Relaxed surfaces of KNa5As2 (Immm)

Miller indices refer to the conventional cell with roughly a = 5.0 Å, b = 9.1 Å, c = 11.2 Å. A slab's termination, or an adsorbate's site, needn't be the most stable one. Unless it was free, the lattice is the bulk crystal's, which may come from another functional.

A (001) slab (12 As, 6 K and 30 Na atoms), relaxed in r2SCAN+rVV10:
48
Lattice="8.9456 0 0 0 9.8538 0 0 0 32.1912" pbc="T T F"
Na 4.473 4.92 7.617
K 0 9.846 8.372
Na 2.915 2.304 9.917
Na 6.03 2.304 9.917
Na 2.918 7.521 9.927
Na 6.027 7.521 9.927
As 4.473 4.91 10.285
As 0 7.465 10.549
As 0 2.363 10.573
Na 1.507 4.914 10.595
Na 7.438 4.914 10.595
As 4.473 9.842 10.777
Na 1.62 9.84 11.482
Na 7.326 9.84 11.482
K 4.473 2.467 13.292
Na 0 2.675 13.338
Na 0 7.164 13.313
K 4.473 7.414 13.348
Na 1.564 9.84 15.474
Na 7.381 9.84 15.474
Na 1.579 4.941 15.569
Na 7.367 4.941 15.569
As 4.473 4.929 16.037
As 0 7.392 16.126
As 4.473 9.852 16.065
As 0 2.461 16.155
Na 2.894 2.45 16.622
Na 6.052 2.45 16.622
Na 2.908 7.404 16.718
Na 6.037 7.404 16.718
K 0 9.83 18.843
Na 4.473 0.226 18.879
Na 4.473 4.715 18.853
K 0 4.924 18.899
Na 2.853 7.404 20.71
Na 6.092 7.404 20.71
As 0 7.402 21.414
Na 2.966 2.477 21.596
Na 5.98 2.477 21.596
As 4.473 5.028 21.618
As 4.473 9.779 21.642
As 0 2.48 21.906
Na 1.558 5.086 22.274
Na 7.388 5.086 22.274
Na 1.554 9.724 22.264
Na 7.391 9.724 22.264
K 4.473 7.399 23.819
Na 0 2.471 24.574

A (001) slab (6 As, 3 K and 15 Na atoms), relaxed in r2SCAN+rVV10 with the first 8 atoms held:
24
Lattice="4.9269 0 0 0 8.9456 0 0 0 30.0092" pbc="T T F"
Na 2.463 0 13.324
K 2.463 4.473 13.324
Na 0 1.575 15.506
Na 0 7.371 15.506
As 2.463 0 16.135
As 0 4.473 16.056
Na 2.463 2.898 16.685
Na 2.463 6.047 16.685
Na 0 4.473 7.569
K 0 0 8.2
Na 2.463 2.899 9.814
Na 2.463 6.046 9.814
As 0 4.473 10.377
As 2.463 0 10.496
Na 0 1.647 11.267
Na 0 7.299 11.267
Na 0 4.473 18.843
K 0 0 19.184
Na 2.463 2.892 21.229
Na 2.463 6.054 21.229
As 0 4.473 21.584
As 2.463 0 21.766
Na 0 1.642 22.709
Na 0 7.304 22.709

A (010) slab (6 As, 3 K and 15 Na atoms), relaxed in r2SCAN+rVV10:
24
Lattice="4.9269 0 0 0 11.0874 0 0 0 27.6549" pbc="T T F"
Na 0 2.958 7.858
Na 0 8.129 7.858
Na 2.463 5.544 9.103
As 2.463 2.729 9.365
As 2.463 8.359 9.365
K 0 0 9.686
Na 0 3.499 10.937
Na 0 7.588 10.937
Na 2.463 2.223 12.255
Na 2.463 8.865 12.255
Na 0 0 13.827
As 0 2.813 13.827
K 2.463 5.544 13.827
As 0 8.274 13.827
Na 2.463 2.223 15.4
Na 2.463 8.865 15.4
Na 0 3.499 16.718
Na 0 7.588 16.718
K 0 0 17.969
As 2.463 2.729 18.289
As 2.463 8.359 18.289
Na 2.463 5.544 18.552
Na 0 2.958 19.797
Na 0 8.129 19.797

A (011) slab (8 As, 4 K and 20 Na atoms), relaxed in r2SCAN+rVV10:
32
Lattice="7.5371 0 0 -3.2207 9.3126 0 0 0 29.4842" pbc="T T F"
Na 0.654 5.412 8.206
Na 3.173 1.151 8.548
K 4.273 9.167 8.523
As 1.143 2.901 9.526
As -0.357 7.777 9.535
Na 3.373 3.954 10.93
Na -0.078 5.131 11.091
Na 1.705 8.27 11.316
Na 1.742 0.666 11.384
Na 6.555 2.252 11.406
Na -2.394 7.003 11.528
As 5.303 4.442 13.001
As 3.756 9.116 13.043
Na 4.729 1.647 13.846
Na 3.14 6.285 13.858
K 0.625 2.897 14.628
K -1 7.4 14.857
Na 4.022 4.012 15.626
Na 2.434 8.65 15.638
As 3.407 1.181 16.441
As 1.86 5.855 16.483
Na 2.019 3.294 17.957
Na 1.104 0.318 18.1
Na 0.607 8.045 18.078
Na 5.458 2.027 18.169
Na -0.296 5.166 18.393
Na 3.79 6.343 18.555
As -0.018 2.52 19.949
As -1.517 7.396 19.959
Na 3.99 9.146 20.936
K 2.889 1.13 20.961
Na -1.028 4.885 21.279

A (110) slab (12 As, 6 K and 30 Na atoms), relaxed in r2SCAN+rVV10:
48
Lattice="7.5371 0 0 1.2361 15.0234 0 0 0 28.5069" pbc="T T F"
K 7.279 0.276 8.421
Na 6.876 4.636 8.516
Na 3.704 8.512 8.563
Na 3.431 1.268 8.662
Na 7.303 11.572 8.657
Na 3.177 4.717 9.555
Na 3.873 12.187 9.56
As 1.191 2.726 9.87
As 5.983 14.019 9.885
As 5.257 6.515 9.996
As 1.894 10.297 10.024
Na 2.494 0.437 11.357
Na 7.435 5.062 11.361
Na 3.105 7.996 11.415
Na 8.14 12.567 11.397
K 6.557 9.197 11.94
K 5.841 1.873 12.202
Na 1.843 3.048 12.804
Na 5.613 13.436 12.832
Na 4.935 5.915 12.874
Na 2.472 10.566 12.903
As 3.118 0.763 14.214
As 7.141 4.47 14.215
Na 1.662 6.378 14.253
As 3.72 8.287 14.292
As 7.743 11.994 14.293
Na 2.28 13.89 14.253
Na 0.852 2.19 15.604
Na 5.927 6.841 15.633
Na 1.481 9.708 15.703
Na 6.484 14.344 15.675
K 5.02 10.884 16.305
K 4.304 3.56 16.567
Na 2.722 0.19 17.11
Na 7.756 4.76 17.092
Na 3.426 7.694 17.146
Na 8.367 12.319 17.15
As 1.43 2.459 18.483
As 5.604 6.242 18.511
As 2.134 10.031 18.637
As 6.114 13.761 18.622
Na 6.988 0.57 18.947
Na 7.684 8.04 18.952
Na 3.558 1.185 19.849
Na 7.43 11.489 19.845
Na 7.157 4.245 19.944
Na 3.985 8.121 19.991
K 3.582 12.481 20.086

A (031) slab (8 As, 4 K and 20 Na atoms), relaxed in r2SCAN+rVV10 with the first 13 atoms held:
32
Lattice="4.9269 0 0 2.4634 17.2221 0 0 0 28.3732" pbc="T T F"
Na 4.927 4.728 11.955
As 2.463 11.022 12.017
Na 2.463 13.737 12.747
Na 2.463 5.524 13.539
As 2.463 16.452 13.477
Na 4.927 11.221 13.701
K 2.463 1.869 14.187
Na 2.463 9.738 14.672
Na 4.927 15.435 14.834
As 4.927 4.507 14.896
Na 4.927 7.222 15.626
As 4.927 9.937 16.357
Na 2.463 16.231 16.419
Na 4.927 0.953 7.767
Na 4.927 5.906 9.021
As 2.463 0.267 9.181
K 2.463 15.103 9.253
Na 2.463 3.11 9.609
As 2.463 5.765 10.546
Na 4.927 11.61 10.63
Na 4.927 0.841 11.01
K 4.927 8.266 11.581
Na 4.927 16.34 11.89
Na 2.463 4.74 16.639
K 2.463 12.563 16.91
Na 4.927 2.985 17.436
Na 2.463 9.106 17.745
As 4.927 15.077 17.732
Na 2.463 0.495 18.852
As 2.463 3.245 19.052
Na 2.463 15.01 19.293
Na 4.927 3.584 20.442
